Relaxed structures from a DFT study of these cases:
- Si2H6 adsorbed on amorphous Si3N4 with 4.3 NH2 and 4.3 NH per nm²
- the reaction N-H* + Si2H6 → N-SiH2(SiH3)* + H2 on amorphous Si3N4 with 4.3 NH2 and 4.3 NH per nm²
- the reaction N-H* + Si2H6 → N-SiH3* + SiH4 on amorphous Si3N4 with 4.3 NH2 and 4.3 NH per nm²

They can include metastable forms and reference structures, such as a clean host or a free molecule. Learned potentials proposed many of the starting structures, and made any amorphous part.

A slab (H32N46Si33), relaxed in r2SCAN+rVV10 with the first 39 atoms held:
111
Lattice="10.7284 0 0 0.5929 10.8538 0 0 0 27.5" pbc="T T F"
H 2.188 4.547 6
H 5.754 2.33 6.18
H 10.494 4.261 6.169
H 3.997 7.335 6.398
H 6.981 8.052 6.417
H 3.483 2.948 6.589
H 6.258 10.457 6.727
H 5.228 4.859 6.786
Si 1.007 4.577 6.898
H 1.956 8.568 7.009
H 10.335 1.802 7.178
N 3.734 6.919 7.282
Si 5.192 1.868 7.478
N 3.711 2.662 7.536
N 8.811 6.255 7.483
H 2.967 10.382 7.474
N 5.474 0.144 7.553
H 8.732 0.884 7.605
H 11.187 8.916 7.608
N 0.959 6.191 7.706
Si 7.428 7.49 7.714
N 8.138 0.096 7.828
Si 4.791 5.75 7.882
Si 2.231 7.385 7.867
N 10.335 8.554 8.019
N 1.193 3.546 8.275
Si 10.277 6.88 8.401
N 3.258 10.443 8.433
Si 10.619 2.415 8.501
N 6.178 6.616 8.522
Si 6.697 0.455 8.707
N 6.376 2.136 8.839
Si 2.889 3.427 8.774
Si 9.291 9.658 8.783
Si 8.696 4.95 8.914
N 7.897 8.588 8.904
N 9.094 3.269 8.985
N 3.942 4.813 9.137
N 2.371 7.853 9.543
Si 2.259 0.794 9.617
N 0.537 1.134 9.557
Si 3.486 9.261 9.628
Si 7.497 3.029 9.84
N 9.802 5.962 9.786
N 7.275 4.741 9.894
N 3.061 2.267 10.009
N 4.979 8.624 10.001
Si 6.639 8.915 10.041
Si 6.424 6.199 10.216
N 7.1 10.53 10.343
N 9.644 10.519 10.318
Si 3.921 5.097 10.82
N 3.429 10.558 10.805
Si 10.526 0.268 10.898
Si 1.963 7.069 11.102
N 7.041 7.586 11.096
N 5.012 6.285 11.25
N 2.294 5.342 11.263
Si 10.032 5.751 11.446
N 7.792 2.459 11.459
Si 8.421 10.337 11.511
Si 3.656 2.455 11.629
N 4.645 3.791 11.583
Si 4.697 7.945 11.617
N 0.966 9.679 11.606
N 10.525 4.122 11.832
N 11.107 7.057 11.76
N 3.03 7.989 12.15
N 4.741 1.272 12.241
N 10.496 1.364 12.264
Si 9.435 2.772 12.285
Si 4.379 10.707 12.26
Si 1.446 4.266 12.387
Si 10.631 8.582 12.421
N 8.951 8.862 12.378
Si 6.452 1.775 12.544
H 5.105 4.022 12.458
N 8.731 6.027 12.521
Si 7.912 7.506 12.547
N 2.241 2.727 12.625
N 5.266 9.279 12.583
Si 2.143 9.372 12.841
N 7.386 0.389 12.898
Si 1.274 1.406 13.247
H 8.578 5.314 13.226
N 2.947 10.836 13.308
H 5.733 9.113 13.469
H 7.853 10.674 13.723
N 6.203 2.858 13.838
N 9.017 3.215 13.912
N 0.847 8.833 13.872
N 1.46 5.017 13.959
H 0.954 5.895 13.962
N 7.007 7.611 14.029
H 6.92 3.475 14.186
H 6.356 6.855 14.21
H 4.131 4.934 14.253
H 8.584 2.46 14.433
H 5.372 2.804 14.403
H 9.876 3.44 14.411
H 0.918 8.225 14.674
N 0.749 1.791 14.838
H 7.574 7.743 14.857
Si 2.835 5.001 14.995
H 0.069 1.137 15.206
H 1.498 1.888 15.511
H 3.484 8.09 15.484
H 2.847 3.813 15.899
Si 2.98 6.947 16.292
H 1.661 7.344 16.861
H 3.923 6.738 17.422

A slab (H32N46Si33), relaxed in r2SCAN+rVV10 with the first 39 atoms held:
111
Lattice="10.7284 0 0 0.5929 10.8538 0 0 0 27.5" pbc="T T F"
H 2.188 4.547 6
H 5.754 2.33 6.18
H 10.494 4.26 6.169
H 3.997 7.335 6.398
H 6.981 8.052 6.418
H 3.483 2.948 6.589
H 6.258 10.457 6.727
H 5.228 4.858 6.786
Si 1.007 4.578 6.898
H 1.956 8.568 7.009
H 10.335 1.802 7.178
N 3.734 6.919 7.282
Si 5.192 1.868 7.478
N 3.711 2.662 7.536
N 8.811 6.255 7.483
H 2.967 10.382 7.474
N 5.474 0.144 7.553
H 8.732 0.884 7.606
H 11.187 8.916 7.608
N 0.959 6.191 7.706
Si 7.428 7.49 7.714
N 8.138 0.096 7.828
Si 4.791 5.75 7.882
Si 2.231 7.385 7.867
N 10.335 8.554 8.019
N 1.193 3.546 8.275
Si 10.277 6.88 8.401
N 3.258 10.443 8.433
Si 10.619 2.415 8.501
N 6.178 6.616 8.522
Si 6.696 0.455 8.708
N 6.376 2.136 8.839
Si 2.89 3.427 8.774
Si 9.291 9.658 8.783
Si 8.696 4.95 8.914
N 7.897 8.588 8.904
N 9.094 3.269 8.985
N 3.942 4.813 9.137
N 2.371 7.853 9.543
Si 2.266 0.795 9.616
N 0.545 1.139 9.558
Si 3.488 9.26 9.629
Si 7.495 3.029 9.838
N 9.796 5.968 9.785
N 7.275 4.741 9.894
N 3.075 2.265 10.004
N 4.982 8.624 10
Si 6.64 8.918 10.042
Si 6.424 6.201 10.217
N 7.103 10.533 10.343
N 9.648 10.531 10.308
Si 3.917 5.093 10.823
N 3.435 10.56 10.805
Si 10.529 0.271 10.892
Si 1.967 7.063 11.101
N 7.03 7.593 11.109
N 5.01 6.281 11.242
N 2.291 5.336 11.274
Si 10.029 5.749 11.442
N 7.784 2.46 11.459
Si 8.43 10.349 11.503
Si 3.649 2.448 11.631
N 4.626 3.793 11.609
Si 4.707 7.941 11.618
N 0.974 9.684 11.602
N 10.515 4.114 11.801
N 11.112 7.05 11.762
N 3.037 7.988 12.142
N 4.741 1.27 12.247
N 10.478 1.359 12.261
Si 9.428 2.774 12.272
N 8.974 8.873 12.346
Si 4.383 10.703 12.263
Si 1.435 4.241 12.377
Si 10.645 8.582 12.411
Si 6.449 1.777 12.547
H 5.094 4.022 12.48
N 8.726 6.032 12.515
Si 7.933 7.527 12.546
N 2.214 2.697 12.595
N 5.261 9.274 12.592
Si 2.151 9.366 12.837
N 7.386 0.39 12.898
Si 1.259 1.384 13.238
H 8.586 5.333 13.237
N 2.95 10.83 13.311
H 5.79 9.125 13.446
H 7.846 10.665 13.715
N 6.199 2.87 13.837
N 9.028 3.229 13.902
H 0.978 5.879 13.931
N 0.859 8.816 13.868
N 1.381 4.946 13.962
N 7.121 7.729 14.064
H 6.926 3.473 14.188
H 4.791 6.133 14.277
H 8.608 2.486 14.45
H 5.396 2.775 14.436
H 9.875 3.515 14.388
H 6.501 6.993 14.379
H 0.964 8.164 14.63
N 0.735 1.73 14.843
H 7.748 7.973 14.819
H 10.615 1.24 15.097
H 3.062 3.364 15.26
Si 2.324 4.648 15.367
H 1.434 1.531 15.547
Si 3.968 6.307 15.507
H 3.434 7.697 15.5
H 1.496 4.604 16.605
H 4.887 6.179 16.675
